Relaxed crystal structures

MgTi2SnO6 (R-3), relaxed in r2SCAN:
{"group": "R-3", "cell": {"a": 5.061, "c": 36.131}, "sites": [["Mg", "6c", 0, 0, 0.3242], ["Sn", "6c", 0, 0, 0.2078], ["Ti", "6c", 0, 0, 0.0573], ["Ti", "6c", 0, 0, 0.404], ["O", "18f", 0.6529, 0.9599, 0.0332], ["O", "18f", 0.6735, 0.6877, 0.0936]]}

Cu2MgTiO4 (Pnnm), no spin, relaxed in r2SCAN:
{"group": "Pnnm", "cell": {"a": 5.256, "b": 11.35, "c": 3.027}, "sites": [["Mg", "2a", 0, 0, 0], ["Ti", "2c", 0, 0.5, 0], ["Cu", "4g", 0.3335, 0.2524, 0], ["O", "4g", 0.3478, 0.0909, 0], ["O", "4g", 0.3154, 0.4124, 0]]}

PbMgTi2O6 (R-3), no spin, relaxed in r2SCAN:
{"group": "R-3", "cell": {"a": 5.098, "c": 35.948}, "sites": [["Mg", "6c", 0, 0, 0.3242], ["Pb", "6c", 0, 0, 0.2057], ["Ti", "6c", 0, 0, 0.0575], ["Ti", "6c", 0, 0, 0.404], ["O", "18f", 0.6531, 0.9616, 0.0334], ["O", "18f", 0.6751, 0.7042, 0.0944]]}

Cu2MgTiO4 (P2/m), no spin, relaxed in r2SCAN:
{"group": "P2/m", "cell": {"a": 5.244, "b": 3.031, "c": 5.945, "beta": 107.21}, "sites": [["Mg", "1a", 0, 0, 0], ["Ti", "1e", 0.5, 0.5, 0], ["Cu", "1f", 0, 0.5, 0.5], ["Cu", "1g", 0.5, 0, 0.5], ["O", "2m", 0.4058, 0, 0.1792], ["O", "2n", 0.8743, 0.5, 0.1782]]}
